Relaxed point defects in Al7S6As3 (F222)

Each is one defect in a periodic cell, named by the atoms that it adds and removes. Nearby atoms may have rearranged, and its site needn't be the most stable one. Unless it was free, the lattice is the bulk crystal's, which may come from another functional.

Be in place of one Al atom (Al20As9BeS18, charge -1), relaxed in r2SCAN+rVV10:
48
Lattice="8.0987 0 -7.9547 -8.0987 0 -7.9547 0 8.1105 -7.9547" pbc="T T T"
As 1.388 6.755 -19.901
Al -0.003 8.109 -18.488
Al -0.03 2.655 -18.431
Al 2.789 5.481 -18.408
Al 5.347 8.066 -18.351
S 1.349 4.062 -17.144
S -1.35 6.747 -17.146
S 4.044 6.758 -17.113
Be 0.001 0.002 -15.897
Al 0.001 5.402 -15.912
S 1.28 1.264 -14.725
S -1.354 4.07 -14.679
S 4.048 4.053 -14.703
S 1.348 6.744 -14.67
S -4.046 6.754 -14.723
S 6.816 6.846 -14.724
Al -5.339 8.058 -13.465
Al 0.026 2.661 -13.392
Al 5.298 2.777 -13.394
Al 2.799 5.328 -13.393
Al -2.795 5.489 -13.41
As 4.05 1.325 -11.934
As -1.389 1.357 -11.947
As 1.365 4.049 -11.933
As -4.05 4.055 -11.935
As 6.73 4.056 -11.934
As -1.388 6.762 -11.921
As 4.046 6.781 -11.935
Al -2.793 2.626 -10.453
Al 2.8 2.774 -10.468
Al 5.298 5.335 -10.469
Al 0.031 5.454 -10.475
Al -5.346 0.043 -10.397
S -4.046 1.351 -9.155
S 1.346 1.36 -9.195
S -1.351 4.044 -9.192
S 4.05 4.055 -9.168
S 6.825 1.262 -9.136
S 1.275 6.849 -9.137
Al -0.002 2.707 -7.958
S 4.046 1.355 -6.768
S -1.349 1.363 -6.716
S 1.35 4.038 -6.722
Al 5.338 0.051 -5.508
Al 2.794 2.621 -5.456
Al 0 -0.001 -5.378
Al -0.03 5.45 -5.436
As 1.389 1.347 -3.967

Be in place of one Al atom (Al20As9BeS18, charge +1), loosely relaxed in r2SCAN+rVV10:
48
Lattice="8.0987 0 -7.9547 -8.0987 0 -7.9547 0 8.1105 -7.9547" pbc="T T T"
As 1.267 6.834 -19.876
Al 0.037 2.699 -18.503
Al -0.229 8.054 -18.472
Al 2.701 5.584 -18.385
Al 5.439 7.999 -18.289
S 1.272 4.12 -17.139
S -1.578 6.663 -17.148
S 4.035 6.806 -17.098
Al -0.136 5.417 -15.916
S 4.062 4.023 -14.806
S 1.317 6.699 -14.725
S 6.761 6.779 -14.712
S 1.278 1.418 -14.592
S -1.56 4.193 -14.628
S -3.992 7.581 -13.858
Al 2.781 5.269 -13.497
Al -0.192 2.742 -13.366
Be 2.233 0.098 -13.299
Al -2.754 5.617 -13.132
As 4.306 1.096 -12.16
As 1.356 3.98 -12.018
As 6.769 4 -12.043
As 4.001 6.692 -11.982
As -1.532 1.383 -11.925
As -4.132 4.135 -11.885
As -1.178 6.783 -11.798
Al 2.649 2.473 -10.697
Al 5.259 5.181 -10.602
Al -5.257 0.057 -10.448
Al -2.855 2.69 -10.401
Al 0.164 5.352 -10.427
S 4.159 3.562 -9.501
S 1.297 1.224 -9.275
S 6.819 1.365 -9.155
S -1.282 4.041 -9.174
S -4.076 1.363 -9.117
S 1.489 6.757 -9.099
Al 0.11 2.688 -8.004
Al -8.032 0.009 -7.927
S -1.24 1.327 -6.798
S 4.036 1.341 -6.801
S 1.451 4.066 -6.775
Al -2.709 2.762 -5.629
Al 5.257 0.041 -5.49
Al 2.847 2.648 -5.481
Al 0.033 5.415 -5.456
Al 0.097 0.01 -5.404
As 1.461 1.359 -3.986

Be in place of one Al atom (Al20As9BeS18, atomic moments summing to 0.6 μB), relaxed in r2SCAN+rVV10:
48
Lattice="8.0987 0 -7.9547 -8.0987 0 -7.9547 0 8.1105 -7.9547" pbc="T T T"
As 1.439 6.809 -19.938
Al 0.003 2.687 -18.474
Al 0 8.109 -18.498
Al 2.787 5.492 -18.415
Al 5.286 8.039 -18.397
S 1.341 4.07 -17.157
S -1.359 6.735 -17.165
S 4.052 6.74 -17.098
Al -0.016 5.398 -15.913
S -1.372 4.081 -14.666
S 4.041 4.057 -14.737
S 1.352 6.735 -14.686
S 6.737 6.761 -14.693
S 1.379 1.279 -14.615
S -4.164 6.86 -14.581
Be -5.359 8.055 -13.457
Al 0.009 2.675 -13.372
Al 2.786 5.32 -13.415
Al -2.829 5.51 -13.402
Al 0.006 8.094 -13.354
As 3.971 1.262 -11.978
As 6.707 4.034 -11.956
As -1.403 1.358 -11.942
As -4.066 4.049 -11.942
As 1.374 4.037 -11.939
As 4.044 6.749 -11.941
As -1.389 6.769 -11.929
Al 2.783 2.738 -10.465
Al 5.293 5.318 -10.459
Al -0.001 5.402 -10.521
Al -5.298 0.057 -10.439
Al -2.808 2.63 -10.449
S 1.339 1.345 -9.184
S 6.755 1.337 -9.188
S -1.362 4.044 -9.191
S 4.056 4.013 -9.171
S 1.354 6.758 -9.189
S -4.057 1.351 -9.146
Al -0.013 2.694 -7.969
Al -8.073 0.007 -7.936
S 4.039 1.332 -6.783
S -1.361 1.341 -6.727
S 1.354 4.028 -6.731
Al 5.295 0.066 -5.47
Al 2.799 2.608 -5.468
Al -2.85 2.725 -5.501
Al 0.016 5.424 -5.428
As 1.39 1.33 -3.982
